Relaxed structures: Na2HfI6

One point defect at a time was put into a sheet of Na2HfI6: Na vacancy; Na-on-Hf antisite. The perfect cell has 36 atoms. Its lattice was held, and the atoms relaxed.

A sheet of Na2HfI6, relaxed in r2SCAN (VASP):
36
Lattice="15.3787 0 0 -7.6893 13.3183 0 0 0 16.4017" pbc="T T F"
I 5.382 0 6.512
I 13.071 0 6.512
I 1.154 1.998 6.512
I 8.843 1.998 6.512
I -2.691 4.661 6.512
I 4.998 4.661 6.512
I 1.537 6.659 6.512
I 9.227 6.659 6.512
I -2.691 8.657 6.512
I 4.998 8.657 6.512
I -6.536 11.32 6.512
I 1.154 11.32 6.512
Hf 0 0 8.201
Hf 7.689 0 8.201
Na 3.845 2.22 8.201
Na 11.534 2.22 8.201
Na 0 4.439 8.201
Na 7.689 4.439 8.201
Hf -3.845 6.659 8.201
Hf 3.845 6.659 8.201
Na 0 8.879 8.201
Na 7.689 8.879 8.201
Na -3.845 11.099 8.201
Na 3.845 11.099 8.201
I 2.307 0 9.889
I 9.997 0 9.889
I -1.154 1.998 9.889
I 6.536 1.998 9.889
I 2.691 4.661 9.889
I 10.38 4.661 9.889
I -1.537 6.659 9.889
I 6.152 6.659 9.889
I -4.998 8.657 9.889
I 2.691 8.657 9.889
I -1.154 11.32 9.889
I 6.536 11.32 9.889

A sheet of Na2HfI6, relaxed in PBEsol (VASP):
36
Lattice="15.2261 0 0 -7.613 13.1862 0 0 0 16.4017" pbc="T T F"
I 5.332 0 6.514
I 12.945 0 6.514
I 1.141 1.976 6.514
I 8.754 1.976 6.514
I -2.666 4.618 6.514
I 4.947 4.618 6.514
I 1.525 6.593 6.514
I 9.138 6.593 6.514
I -2.666 8.569 6.514
I 4.947 8.569 6.514
I -6.472 11.211 6.514
I 1.141 11.211 6.514
Hf 0 0 8.201
Hf 7.613 0 8.201
Na 3.807 2.198 8.201
Na 11.42 2.198 8.201
Na 0 4.395 8.201
Na 7.613 4.395 8.201
Hf -3.807 6.593 8.201
Hf 3.807 6.593 8.201
Na 0 8.791 8.201
Na 7.613 8.791 8.201
Na -3.807 10.988 8.201
Na 3.807 10.988 8.201
I 2.281 0 9.888
I 9.894 0 9.888
I -1.141 1.976 9.888
I 6.472 1.976 9.888
I 2.666 4.618 9.888
I 10.279 4.618 9.888
I -1.525 6.593 9.888
I 6.088 6.593 9.888
I -4.947 8.569 9.888
I 2.666 8.569 9.888
I -1.141 11.211 9.888
I 6.472 11.211 9.888

A neutral Na vacancy in a sheet of Na2HfI6, 36-atom cell, spin-polarized, relaxed in r2SCAN (VASP):
35
Lattice="15.3787 0 0 -7.6893 13.3183 0 0 0 16.4017" pbc="T T F"
I 5.382 0.016 6.512
I 1.099 2.038 6.541
I 8.857 1.99 6.512
I -2.629 4.688 6.541
I 5.007 4.653 6.518
I 1.53 6.592 6.541
I 9.246 6.645 6.512
I 4.977 8.648 6.512
I -2.689 8.669 6.518
I -6.533 11.343 6.512
I 1.139 11.312 6.512
I 5.371 13.314 6.518
Hf 0 0.047 8.201
Hf 7.689 0 8.201
Na 3.812 2.239 8.201
Na 11.567 2.239 8.201
Na 7.689 4.419 8.201
Hf -3.804 6.636 8.201
Hf 3.804 6.636 8.201
Na 0 8.841 8.201
Na 7.689 8.879 8.201
Na -3.827 11.109 8.201
Na 3.827 11.109 8.201
I 9.996 0.016 9.889
I -1.099 2.038 9.861
I 6.522 1.99 9.889
I 2.629 4.688 9.861
I 10.371 4.653 9.884
I -1.53 6.592 9.861
I 6.133 6.645 9.89
I -4.977 8.648 9.89
I 2.689 8.669 9.884
I -1.139 11.312 9.889
I 6.533 11.343 9.89
I -5.371 13.314 9.884

A neutral Na vacancy in a sheet of Na2HfI6, 36-atom cell, spin-polarized, relaxed in PBEsol (VASP):
35
Lattice="15.2261 0 0 -7.613 13.1862 0 0 0 16.4017" pbc="T T F"
I 5.33 0.018 6.517
I 12.933 -0.001 6.521
I 1.075 2.038 6.546
I 8.771 1.968 6.517
I -2.579 4.643 6.546
I 4.954 4.608 6.521
I 1.504 6.505 6.546
I 9.168 6.575 6.514
I -2.661 8.58 6.521
I 4.917 8.552 6.514
I -6.471 11.245 6.514
I 1.126 11.2 6.517
Hf 7.613 0 8.201
Hf 0 0.061 8.201
Na 3.767 2.221 8.201
Na 11.459 2.221 8.201
Na 7.613 4.392 8.201
Hf -3.754 6.563 8.201
Hf 3.754 6.563 8.201
Na 0 8.745 8.201
Na 7.613 8.791 8.201
Na -3.804 10.99 8.201
Na 3.804 10.99 8.201
I 2.293 -0.001 9.881
I 9.896 0.018 9.885
I -1.075 2.038 9.855
I 6.456 1.968 9.885
I 2.579 4.643 9.855
I 10.272 4.608 9.881
I -1.504 6.505 9.855
I 6.058 6.575 9.887
I -4.917 8.552 9.887
I 2.661 8.58 9.881
I -1.126 11.2 9.885
I 6.471 11.245 9.887
